Relaxed crystal structures

ZrVF6 (Fm-3m), relaxed in r2SCAN+U:
{"group": "Fm-3m", "cell": {"a": 8.161}, "sites": [["Zr", "4a", 0, 0, 0], ["V", "4b", 0.5, 0.5, 0.5], ["F", "24e", 0.2468, 0, 0]]}

VF3 (P6/mmm), relaxed in r2SCAN+U:
{"group": "P6/mmm", "cell": {"a": 7.485, "c": 3.877}, "sites": [["V", "3f", 0.5, 0, 0], ["F", "3g", 0.5, 0, 0.5], ["F", "6l", 0.2112, 0.4224, 0]]}

ZrVF6 (P63/mmc), relaxed in r2SCAN+U:
{"group": "P6_3/mmc", "cell": {"a": 5.636, "c": 9.864}, "sites": [["V", "2a", 0, 0, 0], ["Zr", "2c", "1/3", "2/3", 0.25], ["F", "12k", 0.1733, 0.3466, 0.1209]]}

NbVF6 (P63/mmc), relaxed in r2SCAN+U:
{"group": "P6_3/mmc", "cell": {"a": 5.598, "c": 9.699}, "sites": [["V", "2a", 0, 0, 0], ["Nb", "2c", "1/3", "2/3", 0.25], ["F", "12k", 0.1747, 0.3494, 0.121]]}

UVF6 (Fm-3m), relaxed in r2SCAN+U:
{"group": "Fm-3m", "cell": {"a": 8.505}, "sites": [["U", "4a", 0, 0, 0], ["V", "4b", 0.5, 0.5, 0.5], ["F", "24e", 0.2578, 0, 0]]}

HfVF6 (Fm-3m), relaxed in r2SCAN+U:
{"group": "Fm-3m", "cell": {"a": 8.143}, "sites": [["Hf", "4a", 0, 0, 0], ["V", "4b", 0.5, 0.5, 0.5], ["F", "24e", 0.2456, 0, 0]]}

ZrVF6 (Fm-3m), relaxed in PBEsol:
{"group": "Fm-3m", "cell": {"a": 8.082}, "sites": [["Zr", "4a", 0, 0, 0], ["V", "4b", 0.5, 0.5, 0.5], ["F", "24e", 0.2495, 0, 0]]}
